Relaxed structures from a DFT study of the bcc Mo(110) / about 15 Å of melt-quenched TaN / bcc Mo(110) junction

They can include metastable forms and reference structures, such as a clean host or a free molecule. Learned potentials proposed many of the starting structures, and made any amorphous part.

One of the parted halves (Mo60N), relaxed in r2SCAN with the first 24 atoms held:
61
Lattice="8.9117 0 0 -4.4559 9.4523 0 0 0 49" pbc="T T F"
Mo 2.228 0 6.5
Mo 6.684 0 6.5
Mo 0 1.575 6.5
Mo 4.456 1.575 6.5
Mo 2.228 3.151 6.5
Mo 6.684 3.151 6.5
Mo 0 4.726 6.5
Mo 4.456 4.726 6.5
Mo -2.228 6.302 6.5
Mo 2.228 6.302 6.5
Mo 0 7.877 6.5
Mo 4.456 7.877 6.5
Mo 0 0 8.728
Mo 4.456 0 8.728
Mo 2.228 1.575 8.728
Mo 6.684 1.575 8.728
Mo 0 3.151 8.728
Mo 4.456 3.151 8.728
Mo -2.228 4.726 8.728
Mo 2.228 4.726 8.728
Mo 0 6.302 8.728
Mo 4.456 6.302 8.728
Mo -2.228 7.877 8.728
Mo 2.228 7.877 8.728
Mo -0.004 1.575 10.96
Mo 4.461 1.577 10.961
Mo 2.227 3.152 10.961
Mo 6.688 3.153 10.954
Mo 0.007 4.726 10.951
Mo 4.45 4.725 10.955
Mo -2.228 6.296 10.964
Mo 2.227 6.307 10.964
Mo -0.006 7.881 10.955
Mo 4.462 7.878 10.951
Mo 2.231 9.449 10.955
Mo -2.228 9.451 10.96
Mo 2.235 1.576 13.184
Mo 6.688 1.576 13.205
Mo -0.004 3.162 13.209
Mo 4.466 3.159 13.212
Mo -2.216 4.743 13.17
Mo 2.224 4.727 13.194
Mo 0.001 6.305 13.203
Mo 4.456 6.299 13.203
Mo -2.231 7.877 13.194
Mo 2.24 7.862 13.172
Mo 0.009 9.445 13.213
Mo 4.452 9.444 13.209
Mo 0.123 1.577 15.317
Mo 2.219 3.163 15.342
Mo 0.002 4.731 15.331
Mo 4.465 4.723 15.3
Mo -2.223 6.255 15.312
Mo 2.233 6.347 15.314
Mo 0.004 7.881 15.301
Mo 4.454 7.875 15.332
Mo -2.236 9.434 15.347
Mo 6.687 0.039 15.409
Mo 4.341 1.578 15.392
Mo 6.681 3.108 15.409
N 6.096 1.572 16.465

One of the parted halves (Mo60N52Ta53), relaxed in r2SCAN with the first 24 atoms held:
165
Lattice="8.9117 0 0 -4.4559 9.4523 0 0 0 49" pbc="T T F"
Mo 0.116 1.574 39.343
Mo 4.572 1.574 39.343
Mo 2.344 3.149 39.343
Mo 6.8 3.149 39.343
Mo 0.116 4.725 39.343
Mo 4.572 4.725 39.343
Mo -2.112 6.3 39.343
Mo 2.344 6.3 39.343
Mo 0.116 7.875 39.343
Mo 4.572 7.875 39.343
Mo -2.112 9.451 39.343
Mo 2.344 9.451 39.343
Mo 2.344 1.574 41.571
Mo 6.8 1.574 41.571
Mo 0.116 3.149 41.571
Mo 4.572 3.149 41.571
Mo -2.112 4.725 41.571
Mo 2.344 4.725 41.571
Mo 0.116 6.3 41.571
Mo 4.572 6.3 41.571
Mo -2.112 7.875 41.571
Mo 2.344 7.875 41.571
Mo -4.34 9.451 41.571
Mo 0.116 9.451 41.571
N 5.819 3.964 16.809
N 2.96 1.623 16.902
N -2.225 7.705 17.113
Ta -3.773 8.905 17.381
Ta 4.304 2.946 17.681
N 0.293 4.163 17.708
Ta 5.472 5.89 17.786
Ta -0.767 6.35 17.92
Ta 2.629 7.615 17.902
N 0.757 8.346 17.87
Ta 3.532 0.05 18.027
Ta 7.274 3.316 17.97
Ta 2.083 5.022 18.107
Ta 1.446 2.301 18.165
N -0.591 1.445 18.334
N 4.494 7.661 18.84
N 1.688 0.262 19.021
Ta 6.26 0.622 19.02
N 4.031 4.658 18.966
N -1.836 4.982 19.095
N 5.903 2.699 19.515
N 2.357 6.539 19.632
N 4.354 0.093 20.037
Ta 0.504 7.496 20.02
Ta -2.702 7.894 19.993
N 1.939 2.584 20.25
Ta 0.116 1.102 20.295
Ta 3.911 2.031 20.276
Ta 5.49 5.043 20.505
Ta -0.412 4.786 20.623
Ta 2.538 4.807 20.719
Ta 3.364 7.94 20.847
N 7.148 0.548 20.99
N -0.404 2.706 21.433
N 4.327 3.638 21.58
N 5.265 7.005 21.575
Ta 6.392 2.442 21.748
N 1.362 8.079 21.801
N -2.058 4.523 22.024
Ta -0.501 9.216 22.135
Ta 1.758 2.285 22.322
N 1.186 4.339 22.305
Ta -1.77 6.558 22.52
Ta 1.298 6.343 22.85
Ta 2.195 9.351 23.162
Ta -0.545 3.874 23.312
Ta 4.051 4.502 23.386
Ta 4.917 8.264 23.409
N 0.951 0.906 23.515
N -1.898 8.359 23.569
N 7.145 2.037 23.686
N 3.234 2.621 23.976
N 4.771 0.289 24.087
N -0.543 5.877 24.077
N 5.172 6.12 24.074
N 2.46 5.275 24.44
Ta 2.7 0.699 24.683
Ta -0.186 7.872 24.803
Ta 5.317 2.208 24.91
N 3.401 8.908 24.92
Ta -0.257 1.499 25.069
N 0.487 3.412 25.279
Ta 3.308 6.858 25.453
Ta 0.727 5.511 25.695
Ta 2.699 3.52 25.841
Ta 5.822 5.24 25.815
N 6.658 3.344 26.162
N 5.129 7.213 26.411
N 1.335 7.56 26.362
N -1.336 8.809 26.368
N 5.38 1.108 26.72
N 3.999 4.94 26.82
N -1.212 5.629 26.845
Ta 2.433 9.336 26.788
N -0.338 1.183 27.112
Ta -0.489 3.623 27.271
Ta -3.379 9.057 27.297
Ta 3.425 1.167 27.541
N 2.13 2.965 27.684
Ta -0.48 7.327 27.742
Ta 5.499 2.946 27.881
Ta 2.227 5.251 28.101
Ta 4.757 6.376 28.241
N 3.567 8.58 28.46
N -2.524 7.657 28.723
N 5.887 4.757 29.034
N 1.181 6.776 29.023
N -0.34 9.204 29.056
N 6.41 1.663 29.154
N -0.185 3.115 29.286
Ta 8.291 0.931 29.603
Ta 1.88 2.589 29.646
N 2.31 4.492 30.062
Ta 2.922 7.512 30.061
Ta -2.247 9.268 30.089
Ta 4.668 1.406 30.271
Ta 6.93 3.389 30.331
Ta 0.36 5.037 30.346
Ta 4.246 4.375 30.381
Ta -2.235 6.332 30.365
N 4.549 6.451 30.468
Ta 0.175 7.856 30.541
N 0.963 1.335 31.055
N 3.078 9.319 31.217
N 1.536 6.444 31.532
Mo 0.257 0.008 32.539
Mo 6.819 1.475 32.509
Mo 2.433 1.635 32.601
Mo 0.134 3.069 32.588
Mo 4.622 6.341 32.582
Mo 4.495 0.027 32.708
Mo 4.628 3.119 32.669
Mo -2.105 4.694 32.686
Mo 2.31 4.792 32.651
Mo -2.123 7.914 32.702
Mo 2.324 8.016 32.684
Mo -0.018 6.29 32.846
Mo 0.122 1.571 34.811
Mo 2.327 0.005 34.89
Mo 6.812 0.017 34.897
Mo 4.6 1.582 34.882
Mo 2.351 3.139 34.853
Mo 6.825 3.142 34.867
Mo 0.116 4.699 34.903
Mo 4.571 4.724 34.871
Mo -2.164 6.293 34.924
Mo 2.355 6.274 34.889
Mo 0.12 7.88 34.929
Mo 4.546 7.869 34.884
Mo 0.122 0 37.109
Mo 4.568 0.009 37.118
Mo 2.339 1.58 37.098
Mo 6.811 1.581 37.108
Mo 0.12 3.145 37.119
Mo 4.571 3.15 37.103
Mo -2.115 4.724 37.11
Mo 2.348 4.724 37.113
Mo 0.117 6.3 37.117
Mo 4.558 6.303 37.114
Mo -2.115 7.874 37.12
Mo 2.344 7.887 37.129

One of the parted halves (Mo60N10Ta9), relaxed in r2SCAN with the first 24 atoms held:
79
Lattice="8.9117 0 0 -4.4559 9.4523 0 0 0 49" pbc="T T F"
Mo 2.228 0 6.5
Mo 6.684 0 6.5
Mo 0 1.575 6.5
Mo 4.456 1.575 6.5
Mo 2.228 3.151 6.5
Mo 6.684 3.151 6.5
Mo 0 4.726 6.5
Mo 4.456 4.726 6.5
Mo -2.228 6.302 6.5
Mo 2.228 6.302 6.5
Mo 0 7.877 6.5
Mo 4.456 7.877 6.5
Mo 0 0 8.728
Mo 4.456 0 8.728
Mo 2.228 1.575 8.728
Mo 6.684 1.575 8.728
Mo 0 3.151 8.728
Mo 4.456 3.151 8.728
Mo -2.228 4.726 8.728
Mo 2.228 4.726 8.728
Mo 0 6.302 8.728
Mo 4.456 6.302 8.728
Mo -2.228 7.877 8.728
Mo 2.228 7.877 8.728
Mo 2.231 6.308 10.941
Mo -0.005 7.874 10.944
Mo 2.226 0 10.952
Mo 6.696 0.003 10.957
Mo -0.004 1.583 10.97
Mo 4.457 1.581 10.959
Mo 2.228 3.155 10.954
Mo 6.675 3.158 10.956
Mo 0 4.731 10.971
Mo 4.455 4.738 10.969
Mo -2.228 6.3 10.954
Mo 4.469 7.879 10.957
Mo 2.229 7.865 13.148
Mo 0.002 9.447 13.146
Mo 0.041 0.012 13.181
Mo 2.237 1.571 13.207
Mo 6.669 1.583 13.206
Mo -0.035 3.137 13.169
Mo 4.458 3.163 13.188
Mo 2.239 4.727 13.203
Mo 6.666 4.738 13.21
Mo -0.013 6.28 13.165
Mo 4.466 6.297 13.189
Mo -2.207 7.877 13.18
Mo 2.111 3.141 15.287
Mo 2.323 9.359 15.282
Mo 2.199 0.032 15.435
Mo 6.706 3.151 15.421
Mo -0.045 4.779 15.436
Mo 2.207 6.254 15.387
Mo 4.53 7.913 15.385
Mo -0.011 7.955 15.35
Mo -0.049 1.649 15.497
Mo 4.484 1.735 15.509
Mo -2.197 6.289 15.516
Mo 4.507 4.83 15.561
N 5.069 0.058 16.51
N 3.593 3.158 16.711
N 2.406 0.378 17.487
Ta 2.352 4.545 17.626
Ta 6.581 0.946 17.695
Ta 3.119 7.279 17.805
Ta -3.874 9.377 17.81
Ta -0.795 3.618 17.918
Ta 0.3 6.493 17.875
N -0.395 1.649 18.012
Ta 5.109 3.229 18.107
Ta -2.736 6.352 18.256
Ta -0.387 9.22 18.307
N 1.471 8.138 18.448
N 0.693 4.681 18.704
N 6.493 4.473 18.833
N -1.195 7.38 18.877
N 4.768 7.663 18.856
N 4.967 1.446 18.958

One of the parted halves (Mo60N43Ta44), relaxed in r2SCAN with the first 24 atoms held:
147
Lattice="8.9117 0 0 -4.4559 9.4523 0 0 0 49" pbc="T T F"
Mo 0.869 1.009 39.601
Mo 5.325 1.009 39.601
Mo 3.097 2.585 39.601
Mo 7.553 2.585 39.601
Mo 0.869 4.16 39.601
Mo 5.325 4.16 39.601
Mo -1.359 5.735 39.601
Mo 3.097 5.735 39.601
Mo 0.869 7.311 39.601
Mo 5.325 7.311 39.601
Mo -1.359 8.886 39.601
Mo 3.097 8.886 39.601
Mo 3.097 1.009 41.829
Mo 7.553 1.009 41.829
Mo 0.869 2.585 41.829
Mo 5.325 2.585 41.829
Mo -1.359 4.16 41.829
Mo 3.097 4.16 41.829
Mo 0.869 5.735 41.829
Mo 5.325 5.735 41.829
Mo -1.359 7.311 41.829
Mo 3.097 7.311 41.829
Mo -3.587 8.886 41.829
Mo 0.869 8.886 41.829
N 2.318 0.728 19.592
N 0.867 5.061 19.757
Ta 0.516 1.438 20.205
Ta 1.472 6.852 20.156
N -0.956 2.857 20.395
N 3.473 3.965 20.447
Ta 4.4 5.721 20.471
N -2.515 6.036 20.482
Ta 3.499 2.008 20.591
Ta -0.862 4.812 20.569
N 0.006 8.192 20.598
Ta -2.163 8.345 20.685
Ta 3.757 8.465 20.76
N 5.229 1.863 21.609
N 0.829 0.071 21.721
Ta 1.762 4.265 21.756
Ta 1.337 9.284 21.765
Ta 7.185 2.372 22.213
Ta -0.079 6.874 22.536
N -1.873 7.846 22.63
Ta 1.89 1.5 22.81
Ta 5.86 6.123 22.82
Ta 2.931 6.667 22.777
N 0.44 2.87 23.016
Ta 4.33 3.501 23.045
N 6.32 4.054 23.19
N 1.316 8.248 23.435
Ta 4.173 9.11 23.462
Ta -0.598 4.442 23.691
N 1.279 5.513 23.673
N 3.495 0.727 23.84
N 7.237 1.019 23.819
N 4.274 5.378 24.104
Ta -1.861 8.401 24.607
Ta 5.33 0.627 24.742
N 1.099 0.594 24.778
N 4.604 2.689 24.902
Ta 0.785 7.147 25.09
Ta -0.422 2.098 25.267
Ta 2.602 4.884 25.275
Ta 6.056 4.082 25.48
Ta 4.625 6.925 25.503
Ta 2.703 1.839 25.558
N -0.792 4.114 25.897
N -0.967 7.344 26.095
N 6.573 2.054 26.204
N 1.524 8.63 26.181
N 1.195 5.698 26.651
N 5.905 5.77 26.718
N 2.938 3.581 26.861
N 4.209 8.357 27.069
Ta -0.958 5.719 27.235
Ta 4.771 2.24 27.271
Ta 0.877 3.635 27.341
Ta 6.999 0.473 27.368
Ta 2.617 7.031 27.532
Ta -0.292 8.823 27.486
N 2.996 1.05 27.572
Ta 0.924 0.682 27.68
Ta 4.347 4.837 27.893
Ta -3.199 7.32 28.226
N 1.517 8.466 28.676
N -1.072 7.24 28.797
N -0.264 4.426 28.903
N 1.206 2.458 28.987
N 2.59 5.601 29.047
N 7.984 0.746 29.117
N 4.524 2.656 29.312
N 5.878 5.392 29.356
N -2.936 9.161 29.371
Ta 2.9 1.525 29.709
Ta 5.879 0.863 29.929
Ta -0.674 2.502 30.236
Ta 1.51 4.256 30.279
Ta -1.052 5.606 30.349
Ta 1.624 7.198 30.265
Ta 4.19 6.142 30.489
Ta -1.422 8.435 30.548
Ta 4.29 8.814 30.511
Ta 5.624 3.773 30.574
N 4.272 0.592 31.228
N 2.293 8.886 31.405
N 2.427 2.7 31.464
N -0.037 7.108 31.499
N -2.99 7.378 31.504
N 0.17 1.113 31.609
N 2.407 5.729 31.63
Mo 3.279 4.188 32.749
Mo 3.126 1.15 32.837
Mo 0.757 8.945 32.842
Mo 7.485 0.904 32.883
Mo 0.842 2.579 32.863
Mo -1.299 4.08 32.858
Mo 0.8 5.7 32.922
Mo 5.464 5.74 32.917
Mo 3.136 7.326 32.872
Mo -3.459 8.992 32.929
Mo 5.464 2.559 32.967
Mo -1.389 7.291 33.092
Mo 5.306 0.987 35.129
Mo 3.106 2.596 35.121
Mo 5.347 4.146 35.14
Mo 0.911 4.167 35.129
Mo 3.122 5.733 35.121
Mo 0.901 7.306 35.118
Mo 3.099 8.895 35.123
Mo 0.871 1.044 35.159
Mo 7.576 2.59 35.159
Mo -1.355 5.714 35.182
Mo 5.299 7.322 35.17
Mo -1.357 8.894 35.158
Mo 3.097 1.021 37.385
Mo 7.548 1.008 37.366
Mo 0.879 2.589 37.37
Mo 5.321 2.593 37.371
Mo -1.354 4.152 37.379
Mo 3.109 4.162 37.372
Mo 0.874 5.733 37.364
Mo 5.324 5.736 37.376
Mo -1.355 7.308 37.371
Mo 3.088 7.31 37.379
Mo -3.591 8.89 37.379
Mo 0.869 8.889 37.359
